Relaxed structures from a DFT study of interstitial Ti in GaAl7N8 (Cm)

They can include metastable forms and reference structures, such as a clean host or a free molecule. Learned potentials proposed many of the starting structures, and made any amorphous part.

A periodic cell (Al28Ga4N32Ti, charge +1, net moment 1 μB), relaxed in DD-RSH-CAM:
65
Lattice="-5.0094 -6.2314 -5.3961 5.0094 -6.2314 5.3961 -5.0098 -6.2314 5.3975" pbc="T T T"
Al -4.989 -7.775 -2.708
Al -2.443 -9.31 -1.774
N -4.33 -9.237 -1.754
N -4.467 -6.233 -1.805
Al -2.55 -6.232 -1.761
Al -2.443 -3.155 -1.774
N -6.915 -12.464 0.013
Ga -0.017 -12.464 0.015
N -6.989 -9.371 -0.01
Ga -5.063 -9.346 0.02
N -1.901 -9.348 0.017
Al 0.009 -9.342 0.031
Al -4.982 -6.232 0.027
N -1.901 -3.116 0.017
Al 0.009 -3.123 0.031
N -2.322 -6.232 0.084
Al -7.52 -10.92 0.919
N -4.397 -10.928 0.869
Al -2.503 -10.905 0.894
N 0.616 -10.884 0.919
Al -2.665 -7.879 0.882
Al -2.665 -4.585 0.882
N 0.616 -1.581 0.919
N 0.663 -7.895 1.011
N -4.514 -7.793 0.978
N 0.663 -4.57 1.011
Ti -0.823 -6.232 1.534
Al -4.991 -14.034 2.637
Al -4.991 -10.894 2.637
N -1.859 -14.065 2.674
N -6.887 -13.992 2.715
N -6.887 -10.936 2.715
N -1.859 -10.862 2.674
Al 0.02 -10.921 2.689
N -1.867 -7.788 2.679
N -1.867 -4.677 2.679
Al 0.133 -7.975 2.804
Al -5.044 -7.795 2.754
Al 0.133 -4.49 2.804
N -4.199 -12.464 3.287
Al -2.333 -12.464 3.508
N 0.548 -6.232 3.54
N -4.42 -15.561 3.607
Al -2.516 -15.579 3.587
N 0.679 -9.459 3.642
N -4.42 -9.367 3.607
Al -2.516 -9.349 3.587
N -4.397 -6.232 3.576
Al -2.522 -6.232 3.648
Al 2.483 -6.232 3.6
Ga -4.601 -12.464 5.059
N -1.953 -12.464 5.387
Ga -0.054 -9.35 5.416
N -1.979 -9.325 5.387
Al -0.007 -6.233 5.383
N 3.038 -6.232 5.395
Al -2.471 -14.049 6.33
Al -2.471 -10.879 6.33
Al -2.511 -7.776 6.315
N 0.612 -7.768 6.265
Al 2.506 -7.791 6.29
N 0.495 -10.903 6.375
N -1.922 -14.028 8.14
N -1.922 -10.9 8.14
Al -0.035 -10.901 8.15

A periodic cell (Al28Ga4N32Ti, net moment 2 μB), relaxed in DD-RSH-CAM:
65
Lattice="-5.0094 -6.2314 -5.3961 5.0094 -6.2314 5.3961 -5.0098 -6.2314 5.3975" pbc="T T T"
Al -4.978 -7.782 -2.715
Al -2.444 -9.31 -1.768
N -4.329 -9.244 -1.756
N -4.463 -6.233 -1.847
Al -2.444 -3.155 -1.768
Al -2.529 -6.232 -1.734
N -6.918 -12.464 0.012
N -1.965 -12.464 0.009
Ga -0.012 -12.464 0.019
N -6.994 -9.371 -0.005
Ga -5.075 -9.352 0.013
N -1.903 -9.343 0.026
Al 0.013 -9.306 0.043
Al -4.814 -6.232 0.049
Al 0.013 -3.158 0.043
N -1.903 -3.121 0.026
N -2.614 -6.232 0.119
N -4.396 -10.927 0.85
Al -7.523 -10.917 0.92
Al -2.501 -10.906 0.904
N 0.615 -10.876 0.908
Al -2.69 -7.891 0.914
Al -2.69 -4.574 0.914
N 0.615 -1.589 0.908
N 0.688 -7.89 1.029
N -4.538 -7.849 1.017
N 0.688 -4.575 1.029
Ti -0.821 -6.232 1.457
Al -4.973 -14.029 2.622
Al -4.973 -10.899 2.622
N -1.84 -14.081 2.675
N -6.879 -13.994 2.713
N -6.879 -10.933 2.713
Al 0.031 -10.914 2.682
N -1.84 -10.847 2.675
N -1.87 -7.789 2.696
N -1.87 -4.675 2.696
Al 0.123 -7.962 2.797
Al -5.055 -7.807 2.774
Al 0.124 -4.503 2.797
N -4.099 -12.464 3.18
Al -2.277 -12.464 3.532
N 0.55 -6.232 3.549
Al -2.515 -15.578 3.596
N -4.419 -15.548 3.618
N 0.68 -9.452 3.64
N -4.419 -9.379 3.618
Al -2.515 -9.35 3.596
N -4.398 -6.232 3.577
Al -2.523 -6.232 3.639
Al 2.479 -6.232 3.611
Ga -4.756 -12.464 4.885
N -1.87 -12.464 5.395
N -1.985 -9.325 5.391
Ga -0.065 -9.344 5.409
Al -0.008 -6.233 5.379
N 0.613 -7.77 6.246
Al -2.46 -14.019 6.325
Al -2.46 -10.908 6.325
Al -2.514 -7.779 6.316
Al 2.508 -7.79 6.3
N 0.472 -10.847 6.414
N -1.924 -14.026 8.157
N -1.924 -10.902 8.157
Al -0.046 -10.889 8.17

A periodic cell (Al28Ga4N32Ti, charge -1, net moment 1 μB), relaxed in DD-RSH-CAM:
65
Lattice="-5.0094 -6.2314 -5.3961 5.0094 -6.2314 5.3961 -5.0098 -6.2314 5.3975" pbc="T T T"
Al -4.993 -7.74 -2.602
Al -2.205 -3.095 -1.945
N -4.343 -9.326 -1.839
Al -2.457 -9.326 -1.834
N -4.389 -6.171 -1.786
Al -2.497 -6.216 -1.821
N -1.897 -12.384 -0.057
N -1.897 -6.269 -0.058
N -6.952 -12.458 0.014
N -6.959 -9.326 0.018
Ga -5.008 -9.326 -0.007
N -1.901 -9.326 -0.029
N -1.848 -3.095 0.005
N -4.398 -10.943 0.846
Al -2.515 -10.886 0.846
Al -2.515 -7.766 0.846
N -4.398 -7.71 0.846
Al -7.526 -10.885 0.894
N 0.611 -10.837 0.913
N 0.611 -7.816 0.913
Al -2.237 -4.758 0.987
N 0.433 -4.726 0.996
N 0.433 -1.464 0.996
N -6.903 -14.007 2.642
N -6.861 -10.974 2.637
Al -5.021 -10.973 2.598
Al -5.021 -7.68 2.599
Al -4.953 -14.008 2.654
N -1.935 -10.848 2.666
Al 0.041 -10.824 2.737
N -1.935 -7.804 2.666
Al 0.041 -7.829 2.737
N -1.833 -13.995 2.816
N -1.833 -4.658 2.816
Al 0.016 -4.681 2.794
N 0.956 -9.326 3.319
N -4.665 -9.326 3.413
Al -2.815 -9.326 3.368
N -4.41 -15.558 3.602
Al -2.504 -15.558 3.621
N -4.367 -12.437 3.561
Al -2.486 -12.422 3.604
N -4.367 -6.215 3.561
Al -2.486 -6.231 3.604
N 0.62 -6.25 3.61
Al 2.512 -6.205 3.575
Ga -1.124 -9.326 5.167
N -2.914 -9.326 5.313
Ga -5.005 -18.6 5.366
Al -5.003 -15.558 5.401
Ga -5.005 -12.515 5.366
N -1.943 -12.426 5.411
Al 0.015 -12.295 5.406
Al -4.857 -9.326 5.394
Ti 0.967 -9.326 5.379
Al 0.015 -6.358 5.406
Al -2.517 -14 6.29
Al -2.698 -10.971 6.325
Al -2.699 -7.681 6.325
Al 2.772 -7.664 6.383
N 0.944 -11.077 6.459
N 0.943 -7.576 6.459
N -1.852 -13.91 8.033
N -1.894 -10.878 8.038
Al 0.056 -10.877 8.05

A periodic cell (Al28Ga4N32Ti, charge -2), relaxed in DD-RSH-CAM:
65
Lattice="-5.0094 -6.2314 -5.3961 5.0094 -6.2314 5.3961 -5.0098 -6.2314 5.3975" pbc="T T T"
Al -4.991 -7.732 -2.604
Al -2.17 -3.095 -1.949
N -4.353 -9.327 -1.844
Al -2.468 -9.326 -1.831
N -4.391 -6.166 -1.788
Al -2.499 -6.202 -1.815
N -1.882 -12.379 -0.065
N -1.882 -6.274 -0.065
N -6.967 -12.459 0.015
N -6.967 -9.326 0.02
Ga -5.015 -9.326 -0.01
N -1.905 -9.326 -0.029
Al 0.005 -9.326 0.008
N -1.85 -3.095 -0.003
N -4.406 -10.95 0.826
Al -2.522 -10.892 0.84
Al -2.522 -7.761 0.84
N -4.405 -7.703 0.826
Al -7.532 -10.884 0.907
N 0.606 -10.828 0.936
N 0.606 -7.825 0.936
Al -2.207 -4.759 0.976
N 0.41 -4.742 0.989
N 0.41 -1.448 0.989
Al -4.986 -14.058 2.579
N -6.834 -10.978 2.636
Al -4.991 -10.975 2.594
N -1.949 -10.87 2.645
N -1.949 -7.783 2.645
Al -4.991 -7.677 2.595
N -6.941 -13.989 2.668
N -1.828 -14.002 2.817
Al 0.018 -10.793 2.791
Al 0.018 -7.861 2.791
N -1.829 -4.651 2.816
Al 0.018 -4.69 2.792
N 1.026 -9.326 3.31
N -4.625 -9.326 3.399
Al -2.725 -9.326 3.439
N -4.374 -12.471 3.538
N -4.374 -6.182 3.538
N -4.414 -15.558 3.6
Al -2.512 -15.558 3.619
Al -2.498 -12.431 3.594
N 0.618 -6.256 3.608
Al -2.498 -6.221 3.594
Al 2.51 -6.219 3.581
N -2.953 -9.326 5.343
Ga -1.137 -9.326 5.337
Ga -4.996 -18.575 5.351
Ga -4.996 -12.54 5.352
N -1.958 -12.425 5.411
Al 0.008 -12.275 5.393
Al -4.852 -9.326 5.385
Ti 0.918 -9.326 5.364
Al 0.009 -6.378 5.393
Al -2.522 -14 6.303
Al -2.709 -10.962 6.34
Al -2.709 -7.69 6.34
N 0.991 -11.096 6.432
Al 2.803 -7.662 6.372
N 0.991 -7.556 6.433
N -1.824 -13.906 8.032
Al 0.023 -10.826 7.975
N -1.932 -10.895 8.064

A periodic cell (Al28Ga4N32Ti, charge -3, net moment 1 μB), relaxed in DD-RSH-CAM:
65
Lattice="-5.0094 -6.2314 -5.3961 5.0094 -6.2314 5.3961 -5.0098 -6.2314 5.3975" pbc="T T T"
Al -4.976 -7.723 -2.603
Al -2.133 -3.095 -1.919
N -4.352 -9.326 -1.845
Al -2.471 -9.326 -1.841
N -4.396 -6.155 -1.785
Al -2.506 -6.187 -1.834
N -1.883 -6.255 -0.09
N -6.989 -12.448 0.012
N -6.99 -9.326 0.024
Ga -5.04 -9.327 -0.017
N -1.927 -9.326 -0.04
Al -0.015 -9.326 0.032
N -1.784 -3.095 0.014
N -4.437 -10.959 0.798
Al -2.56 -10.92 0.795
N -4.437 -7.694 0.798
Al -2.56 -7.733 0.795
Al -7.554 -10.88 0.924
N 0.583 -10.812 0.973
N 0.583 -7.841 0.973
Al -2.183 -4.765 0.992
N 0.441 -4.744 0.998
N 0.442 -1.445 0.998
Al -4.988 -14.039 2.613
N -6.814 -10.976 2.63
Al -4.971 -10.977 2.588
N -2.032 -10.947 2.564
Al -4.971 -7.676 2.588
N -2.032 -7.705 2.564
N -6.93 -13.992 2.667
N -1.817 -14.013 2.827
Al 0.033 -4.698 2.793
N -1.817 -4.64 2.827
Al -0.049 -10.737 2.876
Al -0.049 -7.915 2.876
N -4.609 -9.326 3.384
Al -2.687 -9.326 3.373
N 1.081 -9.326 3.385
N -4.421 -15.558 3.611
Al -2.513 -15.558 3.624
N -4.39 -12.477 3.562
Al -2.517 -12.444 3.585
N 0.614 -6.266 3.611
N -4.39 -6.176 3.562
Al -2.517 -6.209 3.585
Al 2.504 -6.234 3.562
Ga -1.082 -9.326 5.04
N -2.934 -9.326 5.348
N 3.126 -6.166 5.306
Ga -4.991 -18.571 5.385
Ga -4.991 -12.544 5.385
N -1.979 -12.437 5.409
Al -0.018 -12.249 5.387
Al -4.812 -9.326 5.384
Al -0.018 -6.404 5.387
Ti 1.005 -9.326 5.494
Al -2.544 -14.004 6.32
Al -2.649 -10.917 6.313
Al -2.648 -7.735 6.313
Al 2.826 -7.656 6.388
N 0.999 -11.114 6.47
N 0.998 -7.539 6.47
N -1.805 -13.908 8.026
Al 0.021 -10.846 8.01
N -1.921 -10.892 8.063

A periodic cell (Al28Ga4N32Ti, charge -4), relaxed in DD-RSH-CAM:
65
Lattice="-5.0094 -6.2314 -5.3961 5.0094 -6.2314 5.3961 -5.0098 -6.2314 5.3975" pbc="T T T"
Al -4.903 -7.788 -2.717
Al -2.479 -9.345 -1.762
N -4.272 -6.233 -1.85
Al -2.479 -3.122 -1.762
N -4.357 -9.232 -1.69
Al -2.273 -6.234 -1.689
Ga -0.074 -12.465 0.009
N -1.93 -9.362 0.044
N -7.053 -9.258 0.041
Al -0.028 -9.277 0.03
Ga -5.124 -9.2 0.05
Al -4.74 -6.233 0.013
Al -0.026 -3.193 0.028
N -1.93 -3.106 0.043
N -6.939 -12.465 0.056
Al -5.035 -12.465 0.071
N -2.237 -6.234 0.211
N -4.486 -10.811 0.788
Al -7.555 -10.861 0.902
N 0.593 -10.896 0.87
N 0.592 -1.572 0.869
Al -2.582 -10.936 0.95
N -4.383 -7.778 1.037
Al -2.518 -7.842 1.012
Ti 0.102 -6.23 0.986
Al -2.519 -4.625 1.012
N 0.552 -8.135 1.303
N 0.554 -4.331 1.306
N -3.875 -12.461 2.548
Al -5.005 -14.069 2.604
Al -5.006 -10.858 2.601
N -6.922 -14.062 2.662
N -1.771 -14.102 2.674
N -6.922 -10.867 2.662
Al 0.107 -10.91 2.68
N -1.769 -10.826 2.675
Al -5.037 -7.775 2.752
N -1.938 -7.823 2.842
N -1.938 -4.643 2.841
Al -0.057 -7.949 2.965
Al -0.057 -4.518 2.967
Al -2.227 -12.464 3.521
Al 2.418 -6.233 3.51
N -4.423 -15.602 3.592
N -4.423 -9.327 3.591
N -4.404 -6.233 3.599
N 0.507 -6.234 3.639
Al -2.549 -15.511 3.653
N 0.653 -9.465 3.707
Al -2.548 -9.418 3.653
Al -2.521 -6.233 3.665
Ga -4.605 -12.461 4.282
N -1.575 -12.465 5.296
Ga -0.114 -9.496 5.446
N -2.043 -9.44 5.437
N 2.974 -6.234 5.385
N 0.525 -7.886 6.188
Al -2.643 -13.785 6.329
Al -2.64 -11.144 6.329
Al -2.546 -7.837 6.298
Al 2.43 -7.764 6.345
N 0.626 -10.92 6.432
Al -0.028 -10.922 8.148
N -1.891 -14.032 8.16
N -1.89 -10.898 8.161

A periodic cell (Al28Ga4N32Ti, charge +1, net moment 3 μB), relaxed in DD-RSH-CAM:
65
Lattice="-5.0094 -6.2314 -5.3961 5.0094 -6.2314 5.3961 -5.0098 -6.2314 5.3975" pbc="T T T"
Al -4.965 -7.809 -2.646
Al -2.374 -3.323 -1.916
N -4.378 -9.366 -1.816
Al -2.492 -9.33 -1.788
Al -2.519 -6.278 -1.79
N -4.414 -6.247 -1.78
Al -7.527 -9.377 -1.741
Al -5.073 -12.439 0.035
N -6.979 -9.374 0.047
Ga -5.025 -9.361 0.014
N -1.915 -9.365 0.01
Al -0.009 -9.369 0.015
Al -5.014 -6.247 0.02
N -1.97 -6.242 0.006
Ga -0.02 -6.238 0.013
N -1.938 -3.111 0.002
Al -0.014 -3.124 0.006
Ga -0.019 -0.024 -0.005
Al -7.541 -10.951 0.889
N -4.401 -10.945 0.921
Al -2.52 -10.919 0.906
N 0.59 -10.911 0.916
N -4.419 -7.773 0.931
Al -2.53 -7.806 0.898
N 0.589 -7.834 0.914
Al -2.518 -4.681 0.907
N 0.589 -4.64 0.922
N 0.578 -1.604 0.94
N -6.852 -11.042 2.644
N -6.919 -14.032 2.704
Al -5.015 -14.031 2.748
Al -4.963 -10.962 2.696
Al -0.018 -10.951 2.691
N -1.924 -10.928 2.708
Al -5.027 -7.8 2.702
N -1.938 -7.811 2.693
Al -0.068 -7.816 2.651
N -1.922 -4.673 2.71
Al -0.018 -4.66 2.698
N -1.84 -14.041 2.851
N 0.656 -9.436 3.493
Al 2.596 -6.052 3.489
N -4.409 -15.588 3.626
N -4.374 -12.484 3.594
N -4.459 -9.368 3.594
Al -2.546 -9.363 3.58
N -4.419 -6.242 3.554
Al -2.515 -6.247 3.583
N 0.612 -6.182 3.557
Al -2.491 -12.464 3.659
Ti 1.592 -7.819 4.511
N -1.914 -12.464 5.446
Ga -0.079 -9.407 5.42
N -1.993 -9.349 5.378
N -1.939 -6.26 5.384
N 3.016 -6.266 5.392
Al -2.533 -14.032 6.318
N 0.609 -10.951 6.317
Al -2.533 -10.896 6.287
Al -2.529 -7.801 6.31
N 0.646 -7.755 6.42
Al 2.612 -7.795 6.544
N -1.845 -10.811 8.042
N -1.94 -14.031 8.13
Al 0.045 -10.887 8.093
